Relaxed crystal structures

EuNi2Ga3 (Cmcm), relaxed in r2SCAN:
{"group": "Cmcm", "cell": {"a": 10.007, "b": 7.738, "c": 5.094}, "sites": [["Eu", "4c", 0, 0.1554, 0.25], ["Ni", "8e", 0.2965, 0, 0], ["Ga", "4c", 0, 0.5611, 0.25], ["Ga", "8g", 0.193, 0.7789, 0.25]]}

AcPd2Ga3 (P6/mmm), relaxed in r2SCAN:
{"group": "P6/mmm", "cell": {"a": 5.532, "c": 4.342}, "sites": [["Ac", "1a", 0, 0, 0], ["Pd", "2c", "1/3", "2/3", 0], ["Ga", "3g", 0.5, 0, 0.5]]}

LaNi2Ga3 (P6/mmm), relaxed in r2SCAN:
{"group": "P6/mmm", "cell": {"a": 5.323, "c": 4.024}, "sites": [["La", "1a", 0, 0, 0], ["Ni", "2c", "1/3", "2/3", 0], ["Ga", "3g", 0.5, 0, 0.5]]}

AcPd2In3 (P6/mmm), relaxed in PBE:
{"group": "P6/mmm", "cell": {"a": 5.978, "c": 4.547}, "sites": [["Ac", "1a", 0, 0, 0], ["Pd", "2c", "1/3", "2/3", 0], ["In", "3g", 0.5, 0, 0.5]]}

AcNi2Ga3 (Cmcm), relaxed in r2SCAN:
{"group": "Cmcm", "cell": {"a": 10.238, "b": 7.855, "c": 5.173}, "sites": [["Ac", "4c", 0, 0.1591, 0.25], ["Ni", "8e", 0.2998, 0, 0], ["Ga", "4c", 0, 0.5685, 0.25], ["Ga", "8g", 0.1956, 0.7794, 0.25]]}

AcPt2Ga3 (Cmcm), relaxed in r2SCAN:
{"group": "Cmcm", "cell": {"a": 10.234, "b": 8.213, "c": 5.559}, "sites": [["Ac", "4c", 0, 0.1662, 0.25], ["Pt", "8e", 0.2911, 0, 0], ["Ga", "4c", 0, 0.5696, 0.25], ["Ga", "8g", 0.1796, 0.783, 0.25]]}

AcNi2Al3 (Cmcm), relaxed in PBE:
{"group": "Cmcm", "cell": {"a": 10.434, "b": 7.906, "c": 5.196}, "sites": [["Ac", "4c", 0, 0.1529, 0.25], ["Ni", "8e", 0.3024, 0, 0], ["Al", "4c", 0, 0.5652, 0.25], ["Al", "8g", 0.1999, 0.7768, 0.25]]}

AcPd2In3 (Cmcm), relaxed in PBE:
{"group": "Cmcm", "cell": {"a": 10.332, "b": 9.095, "c": 6.048}, "sites": [["Ac", "4c", 0, 0.1396, 0.25], ["Pd", "8e", 0.2717, 0, 0], ["In", "4c", 0, 0.514, 0.25], ["In", "8g", 0.172, 0.7754, 0.25]]}
